Relaxed point defects in Ti3Sn7O20 (Cmmm)

Each is one defect in a periodic cell, named by the atoms that it adds and removes. Nearby atoms may have rearranged, and its site needn't be the most stable one. Unless it was free, the lattice is the bulk crystal's, which may come from another functional.

One O vacancy (O79Sn28Ti12), relaxed in r2SCAN:
119
Lattice="6.6599 -6.6601 0 -6.6599 -6.6601 0 0 -13.3201 -15.6751" pbc="T T T"
O -3.315 -21.242 -15.668
O 3.346 -21.244 -15.67
Ti -6.527 -19.947 -15.643
Ti 0.067 -23.071 -14.38
O -1.975 -23.329 -14.231
O 1.974 -23.319 -14.228
Ti -3.226 -20 -14.219
O -1.316 -19.973 -14.244
O 1.312 -19.968 -14.246
Ti 3.447 -20.002 -14.214
O -5.344 -19.907 -14.229
O 5.343 -19.909 -14.228
O -2.01 -16.619 -14.248
O 2.012 -16.611 -14.25
Ti 0.085 -16.457 -14.125
O -0.006 -22.08 -12.723
Sn 0.001 -19.949 -12.664
O -3.334 -18.7 -12.697
O 3.335 -18.699 -12.697
O 0.001 -17.885 -12.708
Sn -3.334 -16.646 -12.665
Sn 3.315 -16.644 -12.662
O 0.009 -15.29 -12.707
O -3.338 -14.587 -12.711
O 3.347 -14.587 -12.711
Sn -0.002 -12.873 -12.599
O -1.296 -19.986 -11.075
O 1.29 -19.989 -11.074
O -4.624 -16.666 -11.069
O 4.61 -16.668 -11.07
O -2.041 -16.628 -11.064
Sn -0.008 -16.622 -11.077
O 2.028 -16.629 -11.059
Sn -3.334 -13.318 -11.069
Sn 3.324 -13.318 -11.07
Sn -0.007 -10.094 -11.121
O -1.308 -13.351 -11.028
O 1.301 -13.35 -11.028
Sn -0.006 -20.008 -9.463
O -0.006 -17.956 -9.468
O -3.351 -14.614 -9.453
O 3.342 -14.614 -9.453
O -3.348 -12.027 -9.451
O 3.339 -12.027 -9.452
O -0.007 -8.737 -9.51
Sn -3.333 -16.65 -9.449
Sn 3.322 -16.65 -9.448
O -0.006 -15.378 -9.438
Sn -0.005 -13.353 -9.433
O -0.006 -11.316 -9.437
Sn -0.005 -9.992 -7.865
O -2.042 -16.652 -7.839
Sn -0.005 -16.676 -7.84
O 2.032 -16.651 -7.839
O -5.376 -13.333 -7.849
Sn -3.338 -13.322 -7.84
O -1.302 -13.336 -7.829
O 1.292 -13.336 -7.829
Sn 3.328 -13.322 -7.839
O 5.366 -13.333 -7.849
O -2.043 -9.99 -7.843
O 2.032 -9.991 -7.845
O -0.003 -17.951 -6.222
O -0.004 -15.37 -6.225
O -3.341 -14.609 -6.221
O 3.332 -14.609 -6.221
Sn -0.005 -13.327 -6.228
O -3.339 -12.025 -6.228
O 3.329 -12.026 -6.227
O -0.004 -11.283 -6.236
Sn -3.335 -9.986 -6.235
Sn 3.323 -9.987 -6.236
O -0.004 -8.698 -6.249
Sn -0.005 -6.664 -6.239
Sn -0.004 -16.655 -4.606
Sn -3.336 -13.309 -4.607
O -1.297 -13.323 -4.616
O 1.289 -13.322 -4.617
Sn 3.326 -13.311 -4.606
O -4.626 -9.985 -4.621
O -2.038 -9.988 -4.626
Sn -0.005 -9.976 -4.638
O 2.031 -9.989 -4.625
O 4.62 -9.987 -4.625
O -1.296 -6.661 -4.624
O 1.288 -6.663 -4.626
O 0.001 -15.378 -2.976
Sn -0.001 -13.335 -3.016
O -3.332 -12.04 -2.981
O 3.333 -12.042 -2.979
O -0.001 -11.268 -3.006
Sn -3.331 -9.99 -3.024
Sn 3.334 -9.992 -3.026
O -0.002 -8.716 -2.997
O -3.33 -7.929 -2.973
O 3.331 -7.93 -2.976
Sn -0.001 -6.659 -3.022
O 0.001 -4.593 -2.969
Ti 0.099 -10.051 -1.528
Ti -3.227 -6.681 -1.452
Ti 3.435 -6.684 -1.459
O -2.013 -9.989 -1.436
O 2.003 -9.992 -1.45
O -5.345 -6.631 -1.429
O -1.324 -6.641 -1.437
O 1.325 -6.629 -1.441
O 5.33 -6.637 -1.441
O -2.014 -3.313 -1.426
Ti 0.1 -3.305 -1.443
O 2.01 -3.311 -1.428
O 0.019 -8.651 -0.082
O 0.011 -11.216 -0.008
Ti -3.219 -10.073 -0.002
Ti 0.132 -6.454 -0.015
O -3.302 -5.353 -0.002
O 3.336 -5.352 -0.002
O 0.013 -4.578 -0.014
Ti -3.215 -3.395 -0.001
O 0.014 -1.994 -0.005
